Relaxed crystal structures

Li3Bi3Si2O10 (Pc), relaxed in r2SCAN:
{"group": "Pc", "cell": {"a": 5.356, "b": 6.907, "c": 12.81, "beta": 91.9}, "sites": [["Li", "2a", 0, -0.0499, 0], ["Li", "2a", 0.0448, 0.2671, 0.2817], ["Li", "2a", 0.5208, 0.4432, 0.1868], ["Bi", "2a", 0.4615, 0.1974, 0.9026], ["Bi", "2a", 0.5166, -0.0279, 0.1355], ["Bi", "2a", 0.9718, 0.4267, 0.0127], ["Si", "2a", 0.0338, 0.3233, 0.7179], ["Si", "2a", 0.5532, 0.2737, 0.3938], ["O", "2a", 0.0264, 0.2825, 0.8434], ["O", "2a", 0.2549, 0.2082, 0.0413], ["O", "2a", 0.3265, 0.3292, 0.6848], ["O", "2a", 0.4048, 0.1335, 0.4782], ["O", "2a", 0.4019, 0.2548, 0.2828], ["O", "2a", 0.5417, 0.4972, 0.4401], ["O", "2a", 0.7498, 0.1701, 0.0274], ["O", "2a", 0.8402, 0.2057, 0.392], ["O", "2a", 0.8956, 0.5312, 0.6891], ["O", "2a", 0.8996, 0.1541, 0.6456]]}

LiBi9Si6O26 (P3), relaxed in r2SCAN:
{"group": "P3", "cell": {"a": 9.599, "c": 7.215}, "sites": [["Li", "1a", 0, 0, -0.0927], ["Bi", "1a", 0, 0, 0.4254], ["Bi", "1b", "1/3", "2/3", 0.5039], ["Bi", "1b", "1/3", "2/3", 0.9834], ["Bi", "3d", 0.4221, 0.1056, 0.6953], ["Bi", "3d", 0.4363, 0.3321, 0.1784], ["Si", "3d", 0.0457, 0.7422, 0.7335], ["Si", "3d", 0.0719, 0.3569, 0.2295], ["O", "1c", "2/3", "1/3", 0.1314], ["O", "1c", "2/3", "1/3", 0.6235], ["O", "3d", -0.0148, 0.4111, 0.0717], ["O", "3d", 0.0677, 0.2097, 0.7685], ["O", "3d", 0.1662, 0.6683, 0.7191], ["O", "3d", 0.1693, 0.004, 0.224], ["O", "3d", 0.1896, 0.7346, 0.1835], ["O", "3d", 0.307, 0.2302, 0.5542], ["O", "3d", 0.3632, 0.2734, 0.8946], ["O", "3d", 0.376, -0.046, 0.4287]]}

LiBi3Si2O9 (P21/c), relaxed in r2SCAN:
{"group": "P2_1/c", "cell": {"a": 7.601, "b": 10.816, "c": 10.705, "beta": 91.31}, "sites": [["Li", "4e", 0.1273, 0.0184, 0.3283], ["Bi", "4e", 0.1244, 0.7054, 0.3988], ["Bi", "4e", 0.3496, 0.5637, 0.0989], ["Bi", "4e", 0.3661, 0.2004, 0.0923], ["Si", "4e", 0.1774, 0.1288, 0.8081], ["Si", "4e", 0.3975, 0.6259, 0.6783], ["O", "4e", 0.1064, 0.2542, 0.2241], ["O", "4e", 0.1055, 0.5007, 0.2538], ["O", "4e", 0.1564, 0.6092, 0.9623], ["O", "4e", 0.156, 0.1513, 0.9573], ["O", "4e", 0.3184, 0.0058, 0.2124], ["O", "4e", 0.3105, 0.7421, 0.7532], ["O", "4e", 0.3954, 0.1124, 0.5058], ["O", "4e", 0.3945, 0.6585, 0.529], ["O", "4e", 0.3913, 0.1321, 0.7798]]}

LiBiSiO4 (Pnma), relaxed in r2SCAN:
{"group": "Pnma", "cell": {"a": 10.533, "b": 6.85, "c": 4.834}, "sites": [["Li", "4a", 0, 0, 0], ["Bi", "4c", 0.2194, 0.25, 0.4375], ["Si", "4c", 0.4209, 0.25, 0.8867], ["O", "4c", 0.0622, 0.25, 0.7537], ["O", "4c", 0.4279, 0.25, 0.2182], ["O", "8d", 0.1581, 0.5659, 0.2471]]}

LiBiSiO4 (Pna21), relaxed in r2SCAN:
{"group": "Pna2_1", "cell": {"a": 7.784, "b": 18.514, "c": 4.914}, "sites": [["Li", "4a", 0.0314, 0.0623, 0], ["Li", "4a", 0.153, 0.6432, 0.4968], ["Bi", "4a", 0.0443, 0.2249, 0.4501], ["Bi", "4a", 0.1851, 0.4489, 0.4357], ["Si", "4a", 0.2403, 0.8183, 0.5144], ["Si", "4a", 0.2432, 0.0634, 0.5065], ["O", "4a", 0.0677, 0.8522, 0.6624], ["O", "4a", 0.074, 0.5344, 0.1422], ["O", "4a", 0.0921, 0.3634, 0.1223], ["O", "4a", 0.1068, 0.0107, 0.6575], ["O", "4a", 0.2155, 0.1459, 0.617], ["O", "4a", 0.2219, 0.8215, 0.187], ["O", "4a", 0.2466, 0.2351, 0.1293], ["O", "4a", 0.2498, 0.0588, 0.18]]}

SrSiO3 (C2/c), relaxed in r2SCANh:
{"group": "C2/c", "cell": {"a": 12.324, "b": 7.141, "c": 10.873, "beta": 111.6}, "sites": [["Sr", "8f", 0.0869, 0.2403, 0.4991], ["Sr", "4c", 0.25, 0.25, 0], ["Si", "8f", 0.1238, 0.458, 0.2462], ["Si", "4e", 0, 0.8314, 0.25], ["O", "4e", 0, 0.369, 0.25], ["O", "8f", 0.127, 0.408, 0.1051], ["O", "8f", 0.2222, 0.406, 0.3844], ["O", "8f", 0.1065, 0.6893, 0.2481], ["O", "8f", 0.0471, 0.9344, 0.3891]]}

Li3BiSiO5 (Pna21), relaxed in r2SCAN:
{"group": "Pna2_1", "cell": {"a": 5.437, "b": 16.263, "c": 5.245}, "sites": [["Li", "4a", 0.1546, 0.0794, 0], ["Li", "4a", 0.1758, 0.5171, 0.0175], ["Li", "4a", 0.2116, 0.6953, 0.9875], ["Bi", "4a", 0.1662, 0.3183, 0.0412], ["Si", "4a", 0.1713, 0.9072, 0.0073], ["O", "4a", 0.0941, 0.1099, 0.6355], ["O", "4a", 0.1467, 0.9316, 0.7024], ["O", "4a", 0.164, 0.4753, 0.6535], ["O", "4a", 0.1729, 0.3174, 0.473], ["O", "4a", 0.2193, 0.6898, 0.6153]]}
